Relaxed structures from a DFT study of a vacancy of S in free-standing monolayer GaS

They can include metastable forms and reference structures, such as a clean host or a free molecule. Learned potentials proposed many of the starting structures, and made any amorphous part.

A slab (Ga72S71, charge +2), relaxed in r2SCAN+rVV10:
143
Lattice="21.4627 0 0 -10.7314 18.5873 0 0 0 21" pbc="T T F"
S 0.001 2.065 8.165
S 3.612 2.057 8.184
S 7.164 2.066 8.229
S 10.731 2.066 8.234
S 14.298 2.066 8.226
S 17.852 2.058 8.185
S -1.798 5.198 8.184
S 1.799 5.198 8.184
S 5.379 5.17 8.225
S 8.947 5.166 8.234
S 12.515 5.166 8.233
S 16.084 5.171 8.223
S -3.583 8.271 8.227
S 0 8.276 8.218
S 3.583 8.271 8.228
S 7.158 8.264 8.235
S 10.731 8.262 8.237
S 14.304 8.265 8.234
S -5.366 11.36 8.235
S -1.79 11.363 8.231
S 1.79 11.363 8.231
S 5.367 11.359 8.235
S 8.943 11.354 8.235
S 12.52 11.355 8.235
S -7.15 14.448 8.229
S 7.15 14.448 8.229
S 10.732 14.442 8.227
S -3.575 14.455 8.232
S 0 14.457 8.233
S 3.575 14.455 8.231
S -8.918 17.529 8.188
S -5.354 17.548 8.22
S 5.354 17.548 8.218
S 8.92 17.529 8.187
S -1.786 17.554 8.231
S 1.786 17.554 8.23
Ga 1.812 3.112 9.126
Ga 19.652 3.112 9.126
Ga 10.732 18.562 9.129
Ga 7.169 -0.002 9.303
Ga 10.731 0 9.31
Ga 14.295 -0.001 9.301
Ga 5.399 3.112 9.287
Ga 8.954 3.106 9.31
Ga 12.509 3.105 9.309
Ga 16.063 3.113 9.285
Ga 0 6.222 9.261
Ga 3.607 6.219 9.287
Ga 7.174 6.207 9.31
Ga 10.731 6.202 9.314
Ga 14.289 6.208 9.308
Ga 17.856 6.219 9.286
Ga -1.794 9.307 9.302
Ga 1.794 9.307 9.302
Ga 5.378 9.301 9.311
Ga 8.948 9.291 9.315
Ga 12.515 9.291 9.315
Ga 16.085 9.301 9.31
Ga -3.577 12.392 9.311
Ga 0 12.396 9.31
Ga 3.578 12.392 9.311
Ga 7.155 12.379 9.311
Ga 10.731 12.369 9.311
Ga 14.308 12.379 9.311
Ga -5.357 15.478 9.303
Ga -1.785 15.488 9.31
Ga 1.786 15.488 9.309
Ga 5.357 15.479 9.302
Ga 8.939 15.453 9.288
Ga 12.525 15.453 9.289
Ga -7.132 18.576 9.264
Ga 7.133 18.575 9.262
Ga 2.132 3.295 11.545
Ga 19.333 3.296 11.544
Ga 10.733 18.194 11.547
Ga 10.731 0 11.749
Ga 5.423 3.122 11.736
Ga 8.955 3.107 11.75
Ga 12.508 3.107 11.749
Ga 16.039 3.123 11.733
Ga 0 6.209 11.696
Ga 3.626 6.234 11.735
Ga 14.285 6.21 11.749
Ga 17.836 6.234 11.733
Ga -1.789 9.302 11.74
Ga 1.789 9.302 11.74
Ga 0 12.394 11.749
Ga 8.935 15.428 11.736
Ga 12.529 15.427 11.737
Ga -5.36 15.485 11.742
Ga -1.786 15.489 11.749
Ga 1.787 15.489 11.748
Ga 5.36 15.486 11.74
Ga -7.142 18.582 11.699
Ga -3.569 18.584 11.741
Ga 3.57 18.585 11.739
Ga 7.143 18.581 11.697
Ga 7.178 6.21 11.75
Ga 10.731 6.202 11.754
Ga 5.379 9.301 11.751
Ga 8.948 9.291 11.755
Ga 12.515 9.291 11.755
Ga 16.084 9.301 11.75
Ga -3.576 12.392 11.751
Ga 3.577 12.392 11.75
Ga 7.155 12.377 11.751
Ga 10.731 12.364 11.752
Ga 14.308 12.377 11.752
S 3.55 2.069 12.804
S 7.152 2.064 12.826
S 10.732 2.065 12.829
S 14.311 2.064 12.825
S 17.911 2.07 12.799
S -1.778 5.141 12.799
S 1.778 5.139 12.799
S 5.372 5.168 12.825
S 8.945 5.164 12.833
S 12.518 5.164 12.832
S 16.091 5.167 12.823
S 0 8.236 12.805
S -3.574 8.261 12.825
S 3.574 8.261 12.826
S 7.156 8.263 12.833
S 10.731 8.261 12.835
S 14.307 8.262 12.833
S -5.365 11.359 12.831
S -1.787 11.353 12.826
S 1.788 11.354 12.825
S 5.365 11.36 12.831
S 8.942 11.357 12.834
S 12.521 11.357 12.834
S 10.731 14.45 12.826
S -7.153 14.459 12.829
S -3.581 14.461 12.826
S 0 14.458 12.826
S 3.582 14.462 12.825
S 7.154 14.46 12.827
S -8.958 17.575 12.802
S -5.387 17.568 12.807
S -1.794 17.558 12.825
S 1.795 17.558 12.824
S 5.388 17.569 12.805
S 8.959 17.576 12.801

A slab (Ga72S71), relaxed in r2SCAN+rVV10:
143
Lattice="21.4627 0 0 -10.7314 18.5873 0 0 0 21" pbc="T T F"
S 0.001 2.065 8.074
S 3.582 2.06 8.272
S 7.153 2.067 8.326
S 10.731 2.068 8.339
S 14.31 2.067 8.325
S 17.881 2.06 8.272
S -1.786 5.171 8.272
S 1.786 5.169 8.272
S 5.369 5.165 8.309
S 8.943 5.164 8.34
S 12.519 5.164 8.34
S 16.093 5.166 8.309
S -3.577 8.259 8.326
S 0 8.277 8.29
S 3.577 8.259 8.326
S 7.155 8.262 8.34
S 10.731 8.261 8.346
S 14.307 8.262 8.34
S -5.368 11.358 8.339
S -1.79 11.362 8.326
S 1.79 11.362 8.326
S 5.368 11.358 8.34
S 8.943 11.358 8.34
S 12.52 11.358 8.34
S -7.156 14.457 8.326
S -3.575 14.454 8.326
S 0 14.457 8.33
S 3.575 14.454 8.326
S 7.156 14.458 8.326
S 10.731 14.453 8.309
S -5.351 17.546 8.29
S 5.352 17.547 8.29
S -8.935 17.554 8.27
S -1.785 17.554 8.326
S 1.785 17.554 8.326
S 8.936 17.554 8.27
Ga 0.001 0.064 9.267
Ga -1.729 3.064 9.261
Ga 1.733 3.065 9.269
Ga 0.001 6.208 9.35
Ga -7.144 18.581 9.35
Ga 7.145 18.581 9.349
Ga 10.732 -0.001 9.405
Ga 5.348 3.098 9.376
Ga 8.937 3.096 9.41
Ga 12.525 3.096 9.41
Ga 16.114 3.098 9.375
Ga -3.568 6.181 9.376
Ga 3.568 6.181 9.377
Ga 7.148 6.192 9.406
Ga 10.731 6.194 9.417
Ga 14.314 6.193 9.406
Ga -5.362 9.29 9.41
Ga -1.783 9.293 9.39
Ga 1.783 9.293 9.391
Ga 5.361 9.29 9.41
Ga 8.941 9.295 9.418
Ga 12.521 9.295 9.417
Ga -7.155 12.397 9.41
Ga -3.576 12.392 9.405
Ga 0 12.391 9.402
Ga 3.576 12.392 9.406
Ga 7.155 12.397 9.41
Ga 10.731 12.399 9.406
Ga -8.951 15.505 9.375
Ga -5.363 15.495 9.39
Ga -1.789 15.49 9.402
Ga 1.789 15.49 9.402
Ga 5.364 15.495 9.39
Ga 8.952 15.506 9.376
Ga -3.58 18.583 9.39
Ga 3.581 18.583 9.39
Ga 0.005 0.307 11.719
Ga 1.523 2.939 11.721
Ga -1.538 2.954 11.716
Ga 3.564 0.007 11.784
Ga 7.137 0 11.828
Ga 10.732 0 11.842
Ga 14.326 0 11.828
Ga 17.9 0.008 11.783
Ga 5.292 3.095 11.812
Ga 8.922 3.094 11.847
Ga 12.539 3.094 11.847
Ga 16.168 3.097 11.811
Ga -3.541 6.135 11.812
Ga 3.537 6.132 11.812
Ga 0.001 6.18 11.783
Ga 7.137 6.186 11.844
Ga 14.324 6.187 11.844
Ga -5.353 9.279 11.847
Ga -1.78 9.279 11.828
Ga 1.78 9.279 11.829
Ga 5.352 9.278 11.848
Ga -7.161 12.411 11.847
Ga -3.577 12.391 11.842
Ga 0 12.387 11.84
Ga 3.577 12.391 11.842
Ga 7.161 12.412 11.848
Ga 10.731 12.412 11.844
Ga -5.374 15.504 11.828
Ga -1.792 15.492 11.84
Ga 1.793 15.492 11.84
Ga 5.375 15.505 11.828
Ga -8.977 15.554 11.811
Ga 8.978 15.556 11.811
Ga 10.731 6.192 11.855
Ga 8.939 9.296 11.855
Ga 12.523 9.297 11.855
S 3.435 2.073 12.817
S 18.027 2.074 12.817
S -1.726 5.037 12.819
S 1.723 5.031 12.816
S -9.02 17.674 12.817
S 9.024 17.678 12.815
S 7.1 2.067 12.893
S 10.731 2.067 12.913
S 14.362 2.068 12.893
S 5.335 5.145 12.903
S 16.126 5.146 12.904
S 8.931 5.159 12.92
S 12.531 5.16 12.92
S -3.552 8.214 12.893
S 0 8.228 12.897
S 3.551 8.212 12.893
S 7.145 8.253 12.921
S 10.731 8.261 12.926
S 14.317 8.254 12.92
S -1.789 11.346 12.909
S 1.789 11.346 12.909
S -5.367 11.358 12.913
S 5.367 11.358 12.913
S 8.945 11.371 12.921
S 12.517 11.371 12.921
S -7.183 14.503 12.893
S -3.588 14.463 12.909
S 0 14.457 12.911
S 3.589 14.463 12.909
S 7.184 14.504 12.893
S 10.732 14.493 12.903
S -5.394 17.571 12.897
S -1.799 17.561 12.909
S 1.8 17.561 12.909
S 5.395 17.572 12.897

A slab (Ga72S71, charge +1, net moment 1 μB), relaxed in r2SCAN+rVV10:
143
Lattice="21.4627 0 0 -10.7314 18.5873 0 0 0 21" pbc="T T F"
S 0.001 2.063 8.091
S 3.606 2.054 8.236
S 17.858 2.057 8.233
S -1.795 5.193 8.234
S 1.794 5.192 8.23
S -8.923 17.537 8.243
S 8.925 17.539 8.242
S 7.163 2.066 8.292
S 10.731 2.068 8.312
S 14.299 2.066 8.292
S 5.379 5.17 8.278
S 8.947 5.165 8.313
S 12.515 5.165 8.313
S 16.083 5.172 8.276
S -3.583 8.269 8.29
S 0 8.285 8.259
S 3.583 8.269 8.291
S 7.158 8.264 8.312
S 10.731 8.261 8.321
S 14.303 8.265 8.312
S -5.368 11.359 8.31
S -1.791 11.365 8.298
S 1.791 11.365 8.297
S 5.369 11.359 8.311
S 8.943 11.355 8.313
S 12.52 11.356 8.313
S 10.731 14.444 8.282
S -7.152 14.45 8.293
S -3.574 14.453 8.299
S 0 14.458 8.302
S 3.575 14.454 8.298
S 7.153 14.451 8.294
S -5.346 17.544 8.262
S 5.347 17.544 8.261
S -1.782 17.554 8.299
S 1.784 17.554 8.299
Ga 0.001 0.025 9.177
Ga -1.769 3.087 9.161
Ga 1.773 3.09 9.165
Ga 5.381 3.108 9.344
Ga 16.081 3.11 9.341
Ga 0.001 6.227 9.309
Ga 3.593 6.203 9.341
Ga 17.867 6.205 9.342
Ga 8.946 15.474 9.349
Ga 12.517 15.472 9.349
Ga -7.128 18.572 9.316
Ga 7.129 18.575 9.311
Ga 10.732 0 9.381
Ga 8.946 3.101 9.385
Ga 12.516 3.101 9.385
Ga 7.162 6.201 9.38
Ga 10.731 6.198 9.395
Ga 14.299 6.202 9.379
Ga -1.789 9.301 9.361
Ga 1.789 9.302 9.361
Ga 5.37 9.295 9.384
Ga 8.944 9.293 9.395
Ga 12.517 9.294 9.395
Ga 16.092 9.296 9.383
Ga -3.577 12.392 9.38
Ga 0.001 12.394 9.375
Ga 3.578 12.392 9.38
Ga 7.156 12.389 9.385
Ga 10.731 12.383 9.382
Ga 14.307 12.388 9.384
Ga -5.36 15.486 9.363
Ga -1.787 15.489 9.377
Ga 1.788 15.489 9.376
Ga 5.361 15.486 9.363
Ga -3.57 18.584 9.363
Ga 3.572 18.584 9.363
Ga 0.011 0.026 11.633
Ga -1.786 3.098 11.616
Ga 1.755 3.071 11.622
Ga 17.884 -0.001 11.742
Ga 0 6.199 11.74
Ga -7.148 18.585 11.748
Ga 7.149 0 11.802
Ga 10.733 0.001 11.819
Ga 14.317 0 11.801
Ga 5.351 3.109 11.782
Ga 8.935 3.098 11.824
Ga 12.526 3.099 11.824
Ga 16.107 3.112 11.779
Ga 3.577 6.174 11.779
Ga 7.153 6.195 11.82
Ga 10.73 6.195 11.834
Ga 14.306 6.197 11.819
Ga 17.879 6.182 11.78
Ga -5.363 9.288 11.822
Ga -1.784 9.288 11.8
Ga 1.784 9.287 11.8
Ga 5.361 9.286 11.823
Ga 8.942 9.293 11.833
Ga 12.519 9.295 11.834
Ga -7.158 12.397 11.823
Ga -3.577 12.391 11.817
Ga 0.001 12.39 11.813
Ga 3.578 12.392 11.817
Ga 7.159 12.399 11.824
Ga 10.731 12.392 11.821
Ga -5.368 15.496 11.802
Ga -1.789 15.491 11.815
Ga 1.791 15.491 11.815
Ga 5.369 15.497 11.801
Ga 8.961 15.499 11.787
Ga 12.504 15.494 11.787
S 3.48 2.073 12.79
S 17.978 2.075 12.79
S -1.75 5.08 12.79
S 1.744 5.071 12.784
S -8.991 17.631 12.801
S 8.999 17.64 12.794
S 7.118 2.064 12.877
S 10.731 2.065 12.895
S 14.344 2.066 12.877
S 5.345 5.152 12.877
S 8.934 5.16 12.901
S 12.527 5.16 12.902
S 16.114 5.154 12.876
S -3.56 8.232 12.876
S 0 8.227 12.864
S 3.558 8.228 12.874
S 7.147 8.255 12.901
S 10.731 8.261 12.909
S 14.315 8.257 12.901
S -1.787 11.347 12.884
S 1.788 11.346 12.884
S -5.366 11.359 12.893
S 5.366 11.359 12.893
S 8.944 11.367 12.901
S 12.519 11.368 12.901
S -7.17 14.486 12.878
S -3.586 14.463 12.885
S 0.001 14.457 12.888
S 3.588 14.463 12.885
S 7.172 14.489 12.878
S 10.732 14.479 12.881
S -5.391 17.57 12.867
S -1.797 17.56 12.886
S 1.801 17.56 12.886
S 5.396 17.572 12.865

A slab (Ga72S71, charge -1, net moment 1 μB), relaxed in r2SCAN+rVV10:
143
Lattice="21.4627 0 0 -10.7314 18.5873 0 0 0 21" pbc="T T F"
S 0.043 2.041 8.099
S 3.601 2.063 8.198
S 1.789 5.199 8.217
S -8.929 17.536 8.199
S 8.913 17.537 8.217
S 7.16 2.074 8.289
S 10.744 2.07 8.31
S 14.336 2.066 8.317
S 17.925 2.058 8.299
S -1.762 5.134 8.3
S 16.125 5.147 8.312
S 5.375 5.17 8.264
S 8.959 5.162 8.296
S 12.544 5.156 8.316
S -3.564 8.237 8.318
S 14.327 8.244 8.316
S -0.003 8.273 8.274
S 3.579 8.277 8.269
S 7.163 8.261 8.283
S 10.748 8.252 8.302
S -5.363 11.346 8.31
S 12.53 11.346 8.296
S -1.796 11.362 8.295
S 1.78 11.368 8.284
S 5.362 11.361 8.274
S 8.948 11.352 8.283
S -7.158 14.448 8.289
S 7.142 14.448 8.269
S 10.73 14.446 8.264
S -3.584 14.457 8.291
S -0.011 14.463 8.293
S 3.565 14.459 8.284
S -5.362 17.553 8.261
S -1.792 17.561 8.291
S 1.782 17.56 8.294
S 5.354 17.552 8.273
Ga -0.001 0.012 9.265
Ga 3.557 0.012 9.299
Ga 1.78 3.094 9.265
Ga 5.337 3.096 9.333
Ga 3.566 6.194 9.324
Ga 5.365 9.296 9.348
Ga 7.152 12.391 9.348
Ga -8.955 15.516 9.333
Ga 5.362 15.495 9.35
Ga 8.939 15.501 9.324
Ga 7.139 0.004 9.354
Ga 10.727 0 9.373
Ga -1.668 3.029 9.366
Ga 8.944 3.096 9.373
Ga 12.545 3.088 9.388
Ga 16.155 3.08 9.394
Ga -3.532 6.155 9.395
Ga 0.015 6.195 9.356
Ga 7.155 6.191 9.353
Ga 10.749 6.186 9.378
Ga 14.346 6.175 9.39
Ga -5.344 9.277 9.388
Ga -1.78 9.291 9.371
Ga 1.783 9.295 9.35
Ga 8.951 9.289 9.361
Ga 12.537 9.284 9.378
Ga -7.152 12.392 9.374
Ga -3.58 12.396 9.373
Ga -0.008 12.396 9.364
Ga 3.573 12.394 9.354
Ga 10.736 12.393 9.353
Ga -5.377 15.501 9.354
Ga -1.801 15.497 9.365
Ga 1.781 15.495 9.364
Ga 3.584 18.581 9.371
Ga 7.162 18.575 9.356
Ga 3.481 0.056 11.736
Ga 21.272 0.239 11.721
Ga 1.487 3.144 11.721
Ga 7.103 0.016 11.79
Ga 10.712 0.003 11.809
Ga 17.89 0.001 11.798
Ga -1.201 2.758 11.772
Ga 5.254 3.104 11.771
Ga 8.916 3.095 11.81
Ga 12.555 3.085 11.825
Ga 16.234 3.063 11.831
Ga -3.478 6.094 11.831
Ga 0.002 6.191 11.798
Ga 3.565 6.2 11.76
Ga 7.149 6.188 11.789
Ga 10.748 6.183 11.814
Ga 14.36 6.166 11.828
Ga -5.336 9.27 11.825
Ga -1.783 9.291 11.808
Ga 1.782 9.294 11.789
Ga 5.364 9.298 11.784
Ga 8.95 9.29 11.797
Ga 12.54 9.286 11.815
Ga -7.165 12.416 11.81
Ga -3.589 12.407 11.81
Ga -0.012 12.398 11.801
Ga 3.572 12.395 11.791
Ga 7.15 12.391 11.783
Ga 10.736 12.4 11.789
Ga -5.404 15.526 11.791
Ga -1.814 15.504 11.803
Ga 1.776 15.497 11.801
Ga 5.362 15.495 11.788
Ga 8.934 15.498 11.76
Ga 12.459 15.584 11.771
Ga 3.582 18.583 11.808
S 18.067 2.049 12.821
S 3.393 2.118 12.777
S 7.086 2.083 12.85
S -1.683 5.013 12.822
S 1.806 5.192 12.843
S 5.35 5.168 12.845
S 7.148 14.449 12.85
S -7.204 14.508 12.85
S 10.719 14.469 12.846
S 8.926 17.526 12.842
S -5.446 17.601 12.838
S -9.081 17.689 12.776
S 10.725 2.068 12.879
S 14.364 2.057 12.876
S 16.149 5.133 12.901
S 8.941 5.164 12.877
S 12.542 5.155 12.891
S -3.542 8.216 12.876
S 14.327 8.246 12.891
S 0.004 8.271 12.874
S 3.581 8.271 12.85
S 7.153 8.26 12.86
S 10.739 8.257 12.878
S -5.371 11.363 12.879
S -1.8 11.37 12.878
S 1.783 11.366 12.864
S 5.363 11.361 12.861
S 8.944 11.361 12.86
S 12.518 11.361 12.877
S -3.612 14.483 12.871
S -0.02 14.468 12.872
S 3.568 14.459 12.864
S 5.359 17.546 12.874
S -1.828 17.572 12.871
S 1.774 17.559 12.878

A slab (Ga72S71, charge -1, net moment 1 μB), relaxed in r2SCAN+rVV10:
143
Lattice="21.4627 0 0 -10.7314 18.5873 0 0 0 21" pbc="T T F"
S 0.002 2.112 8.097
S 3.608 2.047 8.217
S 17.858 2.048 8.22
S -1.797 5.183 8.201
S 1.799 5.185 8.2
S 7.168 2.059 8.27
S 10.732 2.06 8.275
S 14.296 2.058 8.27
S 5.376 5.167 8.265
S 8.947 5.17 8.284
S 12.516 5.17 8.284
S 16.088 5.167 8.265
S -3.586 8.261 8.291
S 0.001 8.265 8.262
S 3.587 8.262 8.291
S 7.161 8.275 8.299
S 10.732 8.279 8.305
S 14.302 8.275 8.299
S -5.376 11.367 8.313
S -1.792 11.352 8.293
S 1.792 11.352 8.293
S 5.376 11.367 8.313
S 8.948 11.382 8.319
S 12.515 11.382 8.319
S -3.578 14.447 8.296
S 0 14.444 8.294
S 3.579 14.447 8.297
S -7.169 14.479 8.32
S 7.169 14.478 8.319
S 10.732 14.487 8.315
S -5.357 17.545 8.275
S -1.785 17.542 8.285
S 1.785 17.542 8.285
S 5.357 17.544 8.275
S -8.955 17.59 8.298
S 8.956 17.59 8.299
Ga -1.774 3.089 9.267
Ga 1.779 3.09 9.265
Ga 5.358 3.088 9.325
Ga 8.945 3.095 9.349
Ga 12.52 3.095 9.349
Ga 16.106 3.089 9.325
Ga -3.56 6.171 9.334
Ga 0 6.172 9.301
Ga 3.561 6.172 9.335
Ga 3.583 0.012 9.355
Ga 17.88 0.011 9.357
Ga 0.001 0.136 9.364
Ga 7.151 6.198 9.355
Ga 10.732 6.204 9.363
Ga 14.313 6.198 9.355
Ga -5.363 9.295 9.376
Ga -1.783 9.278 9.356
Ga 1.785 9.278 9.356
Ga 5.364 9.295 9.376
Ga 8.943 9.312 9.381
Ga 12.521 9.312 9.381
Ga -7.158 12.417 9.391
Ga -3.574 12.387 9.375
Ga 0 12.377 9.368
Ga 3.575 12.387 9.376
Ga 7.159 12.418 9.392
Ga 10.732 12.433 9.394
Ga -8.956 15.548 9.396
Ga -5.363 15.497 9.373
Ga -1.789 15.48 9.365
Ga 1.79 15.48 9.366
Ga 5.364 15.497 9.373
Ga 8.955 15.547 9.396
Ga -3.58 18.581 9.351
Ga 0 18.582 9.355
Ga 3.58 18.581 9.351
Ga 1.674 2.816 11.721
Ga 19.793 2.811 11.723
Ga 0.001 6.088 11.738
Ga 3.572 0.003 11.797
Ga 17.89 0.002 11.798
Ga -0.002 0.676 11.77
Ga 5.36 3.085 11.761
Ga 8.945 3.094 11.785
Ga 12.519 3.094 11.785
Ga 16.103 3.085 11.761
Ga 3.527 6.097 11.772
Ga 17.938 6.095 11.772
Ga 7.145 6.194 11.792
Ga 10.732 6.203 11.8
Ga 14.319 6.194 11.791
Ga -1.776 9.242 11.792
Ga 1.777 9.242 11.793
Ga -5.35 9.271 11.813
Ga 5.351 9.272 11.813
Ga 8.941 9.314 11.818
Ga 12.523 9.314 11.818
Ga -7.161 12.428 11.828
Ga -3.57 12.374 11.812
Ga 0 12.362 11.805
Ga 3.57 12.373 11.812
Ga 7.16 12.428 11.829
Ga 10.732 12.45 11.831
Ga -5.365 15.495 11.81
Ga -1.789 15.475 11.803
Ga 1.789 15.475 11.803
Ga 5.365 15.495 11.81
Ga -8.982 15.628 11.833
Ga 8.98 15.625 11.833
Ga -3.581 18.581 11.79
Ga 0 18.58 11.792
Ga 3.581 18.58 11.79
S 3.606 2.065 12.842
S 17.858 2.064 12.841
S -1.74 4.976 12.777
S 1.742 4.979 12.777
S 5.361 5.146 12.847
S 16.103 5.145 12.847
S 0 8.169 12.84
S -9.022 17.723 12.821
S 9.019 17.719 12.821
S 7.163 2.063 12.85
S 10.732 2.062 12.862
S 14.301 2.063 12.85
S 8.941 5.162 12.862
S 12.523 5.162 12.861
S -3.556 8.192 12.851
S 3.558 8.193 12.852
S 7.154 8.257 12.879
S 10.732 8.268 12.882
S 14.31 8.257 12.879
S -1.784 11.316 12.873
S 1.784 11.316 12.873
S -5.365 11.351 12.882
S 5.365 11.351 12.882
S 8.947 11.381 12.895
S 12.517 11.381 12.895
S -3.573 14.442 12.88
S 0 14.435 12.874
S 3.573 14.442 12.881
S -7.176 14.51 12.878
S 7.175 14.508 12.879
S 10.732 14.517 12.903
S -1.786 17.546 12.865
S 1.786 17.546 12.865
S -5.356 17.553 12.875
S 5.355 17.553 12.875

A slab (Ga72S71, charge -1, net moment 1 μB), relaxed in HSE06:
143
Lattice="21.5908 0 0 -10.7954 18.6982 0 0 0 21" pbc="T T F"
S 0.043 2.054 8.092
S 3.622 2.075 8.201
S 1.8 5.231 8.215
S -8.983 17.642 8.202
S 8.965 17.641 8.215
S 7.202 2.086 8.291
S 10.807 2.082 8.312
S 14.42 2.079 8.319
S 18.028 2.07 8.295
S -1.774 5.167 8.295
S 5.406 5.2 8.266
S 9.012 5.193 8.299
S 12.617 5.187 8.319
S 16.22 5.178 8.315
S -3.587 8.287 8.319
S -0.004 8.323 8.275
S 3.6 8.326 8.27
S 7.206 8.31 8.285
S 10.812 8.301 8.305
S 14.411 8.294 8.319
S -5.396 11.414 8.312
S -1.808 11.43 8.296
S 1.79 11.436 8.285
S 5.393 11.43 8.275
S 9.001 11.42 8.285
S 12.604 11.414 8.299
S -7.202 14.535 8.292
S -3.607 14.544 8.293
S -0.012 14.55 8.294
S 3.586 14.546 8.285
S 7.184 14.535 8.27
S 10.794 14.533 8.267
S -5.396 17.658 8.264
S -1.804 17.666 8.293
S 1.791 17.665 8.296
S 5.385 17.657 8.275
Ga -0.004 0.015 9.254
Ga 3.577 0.012 9.295
Ga 7.181 0.004 9.348
Ga 1.786 3.114 9.253
Ga 5.368 3.114 9.327
Ga 0.013 6.231 9.347
Ga 3.586 6.231 9.317
Ga 7.197 6.228 9.347
Ga 1.792 9.35 9.342
Ga 5.397 9.352 9.34
Ga 3.594 12.468 9.346
Ga 7.194 12.466 9.34
Ga 10.799 12.468 9.347
Ga -9.009 15.61 9.328
Ga -5.409 15.594 9.348
Ga 5.393 15.588 9.343
Ga 8.992 15.594 9.317
Ga 7.205 18.688 9.347
Ga 10.79 0 9.366
Ga -1.68 3.048 9.351
Ga 8.996 3.114 9.367
Ga 12.619 3.107 9.382
Ga 16.25 3.097 9.387
Ga -3.553 6.193 9.387
Ga 10.812 6.223 9.372
Ga 14.43 6.212 9.385
Ga -5.377 9.333 9.382
Ga -1.791 9.347 9.364
Ga 9.004 9.345 9.355
Ga 12.611 9.34 9.372
Ga -7.195 12.467 9.367
Ga -3.601 12.47 9.366
Ga -0.009 12.47 9.356
Ga -1.812 15.589 9.358
Ga 1.791 15.587 9.356
Ga 3.604 18.693 9.364
Ga 21.399 0.235 11.736
Ga 1.501 3.165 11.735
Ga 7.147 0.016 11.809
Ga 10.777 0.003 11.827
Ga 17.999 0.003 11.814
Ga 3.503 0.056 11.757
Ga -1.219 2.779 11.782
Ga 5.287 3.123 11.789
Ga 8.97 3.114 11.828
Ga 12.629 3.103 11.843
Ga 16.329 3.078 11.849
Ga -3.497 6.133 11.848
Ga 0 6.224 11.814
Ga 3.584 6.236 11.777
Ga 7.191 6.225 11.807
Ga 10.812 6.221 11.833
Ga 14.446 6.203 11.846
Ga -5.369 9.326 11.843
Ga -1.794 9.347 11.825
Ga 1.791 9.349 11.805
Ga 9.002 9.346 11.815
Ga 12.614 9.341 11.833
Ga 5.395 9.353 11.8
Ga -7.208 12.49 11.828
Ga -3.61 12.48 11.827
Ga -0.013 12.472 11.818
Ga 3.592 12.469 11.807
Ga 7.192 12.466 11.8
Ga 10.799 12.475 11.808
Ga -5.436 15.618 11.809
Ga -1.825 15.597 11.82
Ga 1.787 15.589 11.818
Ga 5.393 15.589 11.805
Ga 8.986 15.593 11.778
Ga 12.534 15.676 11.789
Ga 3.603 18.695 11.825
S 3.417 2.131 12.787
S 18.171 2.06 12.83
S -1.694 5.045 12.829
S -5.477 17.705 12.847
S -9.133 17.792 12.787
S 7.129 2.095 12.859
S 10.788 2.081 12.888
S 14.447 2.069 12.886
S 1.814 5.222 12.853
S 5.38 5.199 12.854
S 8.993 5.195 12.886
S 12.617 5.186 12.9
S 16.246 5.163 12.908
S -3.564 8.267 12.885
S 0.004 8.319 12.881
S 3.602 8.32 12.857
S 7.195 8.309 12.868
S 10.802 8.307 12.888
S 14.412 8.296 12.901
S -5.404 11.431 12.888
S -1.81 11.437 12.886
S 1.793 11.433 12.871
S 5.395 11.429 12.869
S 8.996 11.429 12.869
S 12.592 11.429 12.886
S 3.59 14.545 12.871
S 7.19 14.536 12.858
S -7.246 14.594 12.859
S -3.633 14.568 12.88
S -0.019 14.554 12.88
S 10.782 14.557 12.854
S 8.978 17.632 12.854
S -1.838 17.676 12.88
S 1.784 17.663 12.887
S 5.391 17.651 12.881
